Relaxed structures: In0.75Ga0.25As0.5P0.5/In0.625Ga0.375As0.5P0.5 on InP(001)

Each layer is strained to the substrate's lattice, and an alloy is one quasirandom cell.

A superlattice of the two layers (As24Ga17In31P24), relaxed in r2SCAN:
96
Lattice="8.3226 0 0 0 8.3226 0 0 0 34.817" pbc="T T T"
In 8.261 0.047 0.702
Ga 4.224 0.093 0.669
In 8.232 4.088 0.714
In 4.235 4.075 0.757
As 2.191 0.025 2.072
As 6.129 0.138 2.245
As 2.069 4.148 2.185
P 6.235 4.021 2.315
In 6.217 6.207 3.644
In 2.123 2.058 3.731
Ga 6.197 2.122 3.746
In 2.112 6.275 3.678
P 8.219 2.081 5.028
P 8.315 6.241 5.075
P 4.259 2.097 5.207
As 4.178 6.232 5.292
In 8.258 0.011 6.499
In 8.311 4.149 6.541
Ga 4.229 0.073 6.551
Ga 4.18 4.094 6.6
As 2.166 0.028 7.911
P 6.15 0.017 7.938
P 2.185 4.135 7.934
P 6.141 4.147 7.958
In 6.218 2.069 9.449
In 2.15 6.211 9.444
In 6.175 6.256 9.405
In 2.093 2.113 9.491
P 8.303 2.104 10.905
As 8.302 6.211 10.924
As 4.17 1.991 11.084
As 4.188 6.335 11.109
In 8.309 0.055 12.405
In 8.245 4.094 12.491
Ga 4.176 0.018 12.557
In 4.224 4.149 12.559
As 2.128 0.011 13.936
As 6.198 0.099 13.993
As 2.062 4.155 13.997
P 6.244 4.055 14.09
Ga 6.229 2.108 15.473
In 2.034 6.249 15.529
In 6.273 6.216 15.465
In 2.095 2.078 15.553
P 4.298 2.017 16.909
P 8.185 2.176 16.862
P 8.292 6.133 17.017
As 4.177 6.332 17.033
In 8.265 0.046 18.285
Ga 4.232 0.098 18.338
Ga 8.227 4.102 18.319
In 4.24 4.094 18.425
As 2.163 0.144 19.681
As 1.943 4.033 19.731
As 6.173 0.018 19.847
P 6.376 4.146 19.855
In 2.02 6.272 21.112
Ga 2.049 2.065 21.2
Ga 6.278 2.119 21.185
Ga 6.309 6.205 21.152
P 4.169 2.11 22.416
P 8.314 1.989 22.52
As 4.255 6.215 22.494
P 8.228 6.34 22.568
Ga 8.255 0.016 23.903
In 4.219 0.067 23.954
In 4.169 4.094 24.002
In 8.309 4.151 23.955
As 1.951 0.014 25.343
P 6.372 0.03 25.363
P 2.072 4.147 25.435
P 6.247 4.144 25.453
In 6.317 2.068 26.907
In 2.054 6.216 26.909
In 6.277 6.267 26.864
In 2.008 2.108 26.954
As 4.185 1.973 28.425
As 4.179 6.348 28.445
P 8.297 2.2 28.491
As 8.31 6.115 28.513
Ga 4.185 0.011 29.902
In 8.318 0.052 29.859
In 4.23 4.15 29.898
Ga 8.255 4.089 29.952
As 2.17 0.081 31.313
As 2.008 4.061 31.318
P 6.321 4.142 31.395
As 6.173 8.317 31.36
Ga 6.237 2.095 32.707
Ga 6.284 6.201 32.701
Ga 2.106 2.067 32.751
In 2.05 6.236 32.788
P 4.189 2.021 34.042
P 8.311 2.064 33.964
P 8.185 6.232 34.12
As 4.302 6.302 34.171
